Relaxed point defects in LaTh3Al8 (P6/mmm)

Each is one defect in a periodic cell, named by the atoms that it adds and removes. Nearby atoms may have rearranged, and its site needn't be the most stable one. Unless it was free, the lattice is the bulk crystal's, which may come from another functional.

One interstitial H atom (Al24HLa3Th9), relaxed in r2SCAN with the lattice free:
37
Lattice="4.4149 7.6469 0 4.4156 -7.6473 0.0002 -0.0002 0.0001 -12.7252" pbc="T T T"
H 6.563 1.306 -12.465
Al 2.215 -1.281 -10.65
Al 4.429 -5.077 -10.577
Al 4.407 -2.547 -10.634
Al 6.609 -1.301 -10.577
Al 2.215 1.275 -10.633
Al 4.394 2.558 -10.572
Al 4.416 5.088 -10.633
Al 6.61 1.279 -10.535
Th 2.206 -3.807 -8.505
Th 6.619 -3.824 -8.496
La 0.01 -0.008 -8.503
Th 4.397 -0.011 -8.505
Al 4.411 -5.086 -6.374
Al 4.412 -2.55 -6.376
Al 2.215 -1.282 -6.375
Al 6.608 -1.281 -6.374
Al 2.216 1.281 -6.376
Al 6.608 1.28 -6.381
Al 4.412 2.548 -6.373
Al 4.411 5.084 -6.376
Th 2.205 -3.808 -4.253
La 0.01 -0.008 -4.254
Th 4.398 -0.01 -4.253
Th 6.619 -3.824 -4.247
Al 6.609 1.28 -2.242
Al 4.416 -5.083 -2.142
Al 4.407 -2.547 -2.116
Al 2.215 -1.281 -2.109
Al 6.608 -1.287 -2.142
Al 2.216 1.276 -2.117
Al 4.408 2.551 -2.144
Al 4.416 5.087 -2.117
Th 4.461 0.034 -0.005
La 8.778 0.027 -0.006
Th 2.208 3.821 -0.006
Th 6.614 3.763 -0.005
